Computed properties of Ta5Te2 (I4/mmm)

The starting structure is a guess, made by putting other elements into another crystal's structure, and relaxing or resizing it with learned potentials.

r2SCAN+D3(BJ): meta-GGA DFT (our DFT code), gave the structure
HSE06+D3(BJ): hybrid DFT (our DFT code), at the r2SCAN+D3(BJ) geometry
rVV10: plane-wave DFT (our DFT code), relaxed for itself
rMS-RPBEl: meta-GGA DFT (VASP), at the r2SCAN+D3(BJ) geometry

Computing times, on virtual CPUs of a shared AMD EPYC server
Method | k-points | One run
r2SCAN+D3(BJ) (our DFT code) | 10×10×10 | 90 s on 1 CPU
r2SCAN+D3(BJ) (VASP) | 10×10×10 | not given
rVV10 (our DFT code) | 10×10×10 | 55 s on 1 CPU
r2SCAN+D3(BJ)-ATM (our DFT code) | 10×10×10 | 48 s on 1 CPU
rMS-RPBEl (VASP) | 10×10×10 | not given
HSE06+D3(BJ) (our DFT code) | 10×10×10 | 54 s on 16 CPUs
HSE12s (our DFT code) | 10×10×10 | 57 s on 16 CPUs
One run is the wall time to compute the 7-atom cell from scratch, at fixed geometry with those k-points, plus any analysis of its bands, orbitals and charges, which differs between methods.

HSE06+D3(BJ) tends to make a metal's bands too wide and its moments too large, so a GGA is often nearer to measurement. rMS-RPBEl is a regularised meta-GGA “made simple”, meant for molecules on metals. The density of states is a broadened average over interpolated bands, and can be 20% or more from the value at the Fermi level itself.

Property | Method and value
Formation energy (eV/atom) | r2SCAN+D3(BJ) gives −0.217, rVV10 gives −0.129
Volume per atom (Å³) | r2SCAN+D3(BJ) gives 20.90, rVV10 gives 21.94
Bulk modulus (GPa) | rVV10 gives 68
Density of states at E_F (states/eV per atom) | r2SCAN+D3(BJ) gives 0.62, HSE06+D3(BJ) gives 0.44, rVV10 gives 0.68, rMS-RPBEl gives 0.74
Shear modulus (GPa) | rVV10 gives 29
Highest phonon at Γ (cm⁻¹) | rVV10 gives 173

It has no band gap in r2SCAN+D3(BJ), and the states at the Fermi level are mainly Ta d. It has none in HSE06+D3(BJ) or HSE12s either.

At 0 K, rVV10 finds no imaginary vibration at the zone centre.

The crystal is tetragonal (I4/mmm). Its primitive cell in POSCAR format:
Ta5Te2
1.0
0 -3.436 0
-3.436 0 0
1.718 -1.718 -12.393
Te Ta
2 5
Direct
0.3142 0.6858 0.3716
0.6858 0.3142 0.6284
0 0 0
0.1243 0.8757 0.7514
0.8757 0.1243 0.2486
0.4371 0.5629 0.1257
0.5629 0.4371 0.8743